Relaxed structures: Fd-3m Lu2Sn2O7(110) on Fd-3m Ge(110)

1 cell of Lu2Sn2O7(110) on 3 of Ge(110), with [1-10] along [1-1-2]; the film is strained by −4.3% and −4.3% in the plane and +3.7% along its normal. The learned potential PET-MAD placed the film on the substrate, for up to three pairs of terminations. DFT then relaxed up to 6 Å on each side of the interface, with the rest of the substrate held and the rest of the film rigid, and the same atoms of each slab alone.

The strained slab of Fd-3m Lu2Sn2O7(110) alone (20 Lu, 70 O and 20 Sn atoms), relaxed in r2SCAN+rVV10:
110
Lattice="4.0008 5.658 0 -8.0016 5.658 0 0 0 33.6" pbc="T T F"
O -2.856 5.089 7.333
O -0.771 8.037 7.334
Sn -4.78 4.418 7.537
Lu -2.807 7.265 7.523
O -5.021 6.491 7.708
O -2.815 9.612 7.708
O -5.477 9.154 8.547
O 0.175 0.914 8.954
Sn -6.077 7.415 9.181
Sn -4.038 10.299 9.181
O 0.041 5.252 9.267
O -4.325 4.096 9.419
Lu -2.034 4.609 9.445
O -2.256 6.875 9.441
Lu -0.044 7.423 9.444
O -2.114 2.532 9.52
O -5.037 6.672 10.743
O -2.99 9.564 10.741
O 1.037 2.566 10.883
O 2.906 5.209 10.884
Sn 0.974 4.593 10.97
Lu -1.101 1.817 11.183
Sn -5.124 4.66 11.167
Lu -2.97 7.38 11.391
O -0.902 4.115 11.492
O -3.209 5.125 11.531
O 0.801 6.52 11.491
O -0.923 8.356 11.528
O 1.643 4.12 13.001
O -5.848 5.17 12.991
O -0.104 1.113 13.106
O -2.258 2.634 13.077
Sn -2.038 4.594 13.075
O -1.826 6.572 13.117
Sn -0.031 7.43 13.072
Lu -6.116 7.515 13.081
O -4.052 8.146 13.107
Lu -4.145 10.304 13.08
O -0.959 4.09 14.688
O -3.162 5.143 14.694
O 0.788 6.582 14.693
O -0.907 8.309 14.692
Lu -1.06 1.788 14.93
Sn -5.063 4.617 14.928
Sn 0.94 4.617 14.931
Lu -3.062 7.445 14.929
O 1.094 2.653 15.17
O 2.84 5.144 15.166
O -5.214 6.583 15.166
O -2.96 9.746 15.17
O 0.181 0.913 16.807
O -2.021 2.469 16.807
O -4.395 4.125 16.808
Lu -2.063 4.616 16.807
O 0.27 5.108 16.806
O -2.102 6.765 16.808
Sn -6.062 7.443 16.808
Lu -0.063 7.447 16.805
O -4.308 8.322 16.809
Sn -4.064 10.275 16.807
O 1.093 2.651 18.447
O 2.84 5.143 18.449
O -5.214 6.582 18.448
O -2.959 9.748 18.444
Lu -1.062 1.787 18.684
Sn -5.061 4.617 18.686
Sn 0.939 4.617 18.684
Lu -3.061 7.446 18.685
O -0.959 4.088 18.925
O -3.161 5.144 18.921
O 0.788 6.583 18.922
O -0.907 8.311 18.925
O -2.266 2.641 20.547
Sn -2.045 4.592 20.545
O -1.808 6.562 20.5
Sn -0.03 7.437 20.549
O -4.053 8.146 20.521
O -0.114 1.117 20.571
O 1.615 4.14 20.635
O -5.822 5.153 20.614
Lu -6.114 7.505 20.563
Lu -4.137 10.302 20.572
O -0.922 4.117 22.143
O -3.217 5.136 22.082
O 0.794 6.539 22.145
O -0.934 8.36 22.085
Lu -2.972 7.381 22.241
Lu -1.109 1.824 22.517
Sn -5.116 4.655 22.461
Sn 0.935 4.621 22.658
O 1.053 2.622 22.834
O 2.86 5.175 22.831
O -5.095 6.657 22.858
O -2.996 9.622 22.86
O -2.123 2.539 24.195
O -4.343 4.112 24.225
O -2.294 6.904 24.202
Lu -2.041 4.629 24.276
Lu -0.067 7.426 24.272
O 0.076 5.229 24.413
Sn -6.086 7.371 24.469
Sn -4 10.323 24.469
O 0.121 0.952 24.666
O -5.031 8.839 25.198
O -5.119 6.429 25.987
O -2.787 9.727 25.986
Sn -4.771 4.415 26.137
Lu -2.991 7.401 26.072
O -2.882 5.134 26.347
O -0.82 8.055 26.346
